Relaxed crystal structures

Ba2BiGa11O20 (Cm), relaxed in r2SCAN:
{"group": "Cm", "cell": {"a": 15.676, "b": 11.733, "c": 5.117, "beta": 107.85}, "sites": [["Ba", "2a", -0.0015, 0, 0.0011], ["Ba", "2a", 0.2834, 0, 0.2497], ["Bi", "2a", 0.5721, 0, 0.6079], ["Ga", "2a", 0.7787, 0, 0.2637], ["Ga", "4b", 0.1376, 0.1376, 0.5957], ["Ga", "4b", 0.1493, 0.287, 0.0948], ["Ga", "4b", 0.2831, 0.3648, 0.7538], ["Ga", "4b", 0.4202, 0.2889, 0.4097], ["Ga", "4b", 0.4309, 0.1378, 0.9078], ["O", "2a", 0.1896, 0, 0.7205], ["O", "2a", 0.3872, 0, 0.7642], ["O", "2a", 0.7068, 0, 0.8669], ["O", "2a", 0.8423, 0, 0.6499], ["O", "4b", 0.0211, 0.133, 0.5879], ["O", "4b", 0.0479, 0.3679, 0.8837], ["O", "4b", 0.138, 0.1471, 0.2362], ["O", "4b", 0.2039, 0.2492, 0.8313], ["O", "4b", 0.2044, 0.3822, 0.3748], ["O", "4b", 0.3492, 0.3821, 0.1419], ["O", "4b", 0.3672, 0.2525, 0.6812], ["O", "4b", 0.4325, 0.1481, 0.2639]]}

Bi2S6O21 (P-1), relaxed in r2SCAN:
{"group": "P-1", "cell": {"a": 6.623, "b": 10.239, "c": 11.66, "alpha": 90.78, "beta": 96.42, "gamma": 94.46}, "sites": [["Bi", "2i", 0.0821, 0.0927, 0.2639], ["Bi", "2i", 0.3326, 0.4138, 0.7196], ["S", "2i", 0.0812, 0.8112, 0.4512], ["S", "2i", 0.1413, 0.445, 0.2375], ["S", "2i", 0.172, 0.1672, 0.9297], ["S", "2i", 0.2023, 0.6686, 0.9063], ["S", "2i", 0.4268, 0.0694, 0.7733], ["S", "2i", 0.4586, 0.7022, 0.5398], ["O", "2i", 0.0028, 0.9106, 0.1304], ["O", "2i", 0.0054, 0.5087, 0.6904], ["O", "2i", 0.0236, 0.422, 0.1108], ["O", "2i", 0.0314, 0.8035, 0.569], ["O", "2i", 0.0747, 0.2476, 0.6344], ["O", "2i", 0.16, 0.9409, 0.42], ["O", "2i", 0.1761, 0.7761, 0.8259], ["O", "2i", 0.1834, 0.1666, 0.0529], ["O", "2i", 0.206, 0.2969, 0.8826], ["O", "2i", 0.2148, 0.3203, 0.2734], ["O", "2i", 0.2256, 0.703, 0.0254], ["O", "2i", 0.2433, 0.0081, 0.707], ["O", "2i", 0.2609, 0.7162, 0.442], ["O", "2i", 0.306, 0.5423, 0.2217], ["O", "2i", 0.3455, 0.5789, 0.8708], ["O", "2i", 0.3702, 0.0881, 0.9049], ["O", "2i", 0.3736, 0.6258, 0.6294], ["O", "2i", 0.4087, 0.0141, 0.2096], ["O", "2i", 0.4178, 0.3733, 0.5282], ["O", "2i", 0.4577, 0.1683, 0.426], ["O", "2i", 0.4846, 0.1992, 0.7338]]}

DyBi2O4Cl (P4/mmm), relaxed in r2SCAN:
{"group": "P4/mmm", "cell": {"a": 3.858, "c": 8.976}, "sites": [["Dy", "1a", 0, 0, 0], ["Bi", "2h", 0.5, 0.5, 0.2771], ["O", "4i", 0, 0.5, 0.1534], ["Cl", "1b", 0, 0, 0.5]]}

YBi2O4Cl (P4/mmm), relaxed in r2SCAN:
{"group": "P4/mmm", "cell": {"a": 3.86, "c": 8.981}, "sites": [["Y", "1a", 0, 0, 0], ["Bi", "2h", 0.5, 0.5, 0.2773], ["O", "4i", 0, 0.5, 0.1538], ["Cl", "1b", 0, 0, 0.5]]}

SrBiO2(NO3) (Cm), relaxed in r2SCAN:
{"group": "Cm", "cell": {"a": 5.688, "b": 14.469, "c": 5.83, "beta": 89.49}, "sites": [["Sr", "4b", 0, 0.1569, 0], ["Bi", "4b", -0.0013, 0.3187, 0.5029], ["N", "2a", 0.4791, 0, 0.9708], ["N", "2a", 0.9818, 0, 0.4744], ["O", "2a", 0.2828, 0, 0.8747], ["O", "2a", 1.0501, 0, 0.2674], ["O", "4b", 0.075, 0.4246, 1.0183], ["O", "4b", 0.2474, 0.2484, 0.2722], ["O", "4b", 0.2476, 0.2493, 0.7328], ["O", "4b", 0.4477, 0.4249, 0.5736]]}

SrBiO2(NO3) (Cmcm), relaxed in r2SCAN:
{"group": "Cmcm", "cell": {"a": 5.801, "b": 15.058, "c": 5.6}, "sites": [["Sr", "4c", 0, 0.0873, 0.25], ["Bi", "4c", 0, 0.431, 0.25], ["N", "4c", 0, 0.7512, 0.25], ["O", "4c", 0, 0.8351, 0.25], ["O", "8g", 0.1866, 0.7102, 0.25], ["O", "8e", 0.271, 0, 0]]}
